Relaxed crystal structures

Tl4Si5O12 (C2/c), relaxed in r2SCAN:
{"group": "C2/c", "cell": {"a": 9.233, "b": 11.665, "c": 13.212, "beta": 94.71}, "sites": [["Tl", "8f", 0.1018, 0.0297, 0.3771], ["Tl", "8f", 0.1683, 0.202, 0.6307], ["Si", "4e", 0, 0.4899, 0.25], ["Si", "8f", 0.0574, 0.3048, 0.0814], ["Si", "8f", 0.2261, 0.3926, 0.8974], ["O", "8f", 0.0512, 0.4127, 0.1588], ["O", "8f", 0.0936, 0.238, 0.4377], ["O", "8f", 0.1061, 0.3557, 0.9748], ["O", "8f", 0.1352, 0.4304, 0.7911], ["O", "8f", 0.1652, 0.0093, 0.0592], ["O", "8f", 0.1865, 0.2226, 0.1327]]}

SnSiO3 (P2/c), relaxed in r2SCAN:
{"group": "P2/c", "cell": {"a": 11.492, "b": 6.965, "c": 13.044, "beta": 121.28}, "sites": [["Sn", "4g", 0.1314, 0.4574, 0.1754], ["Sn", "4g", 0.2191, 0.1782, 0.8918], ["Sn", "4g", 0.4254, 0.1276, 0.3305], ["Si", "4g", 0.1443, 0.0936, 0.5994], ["Si", "4g", 0.2542, 0.3205, 0.4525], ["Si", "4g", 0.4607, 0.3705, 0.843], ["O", "2a", 0, 0, 0], ["O", "2f", 0.5, 0.724, 0.25], ["O", "4g", 0.1257, 0.2273, 0.6944], ["O", "4g", 0.1527, 0.4677, 0.3476], ["O", "4g", 0.188, 0.2468, 0.5296], ["O", "4g", 0.253, 0.0732, 0.1667], ["O", "4g", 0.2862, 0.1359, 0.3946], ["O", "4g", 0.3563, 0.4505, 0.2824], ["O", "4g", 0.3943, 0.4402, 0.541], ["O", "4g", 0.3967, 0.1991, 0.8823]]}

BaSiO3 (C2/c), relaxed in r2SCAN:
{"group": "C2/c", "cell": {"a": 12.979, "b": 7.514, "c": 11.343, "beta": 111.82}, "sites": [["Ba", "8f", 0.0879, 0.2376, 0.499], ["Ba", "4c", 0.25, 0.25, 0], ["Si", "8f", 0.1188, 0.4631, 0.2465], ["Si", "4e", 0, 0.8209, 0.25], ["O", "8f", 0.125, 0.4122, 0.1128], ["O", "8f", 0.2145, 0.4122, 0.3789], ["O", "8f", 0.101, 0.6841, 0.248], ["O", "8f", 0.0448, 0.9238, 0.3826], ["O", "4e", 0, 0.3797, 0.25]]}
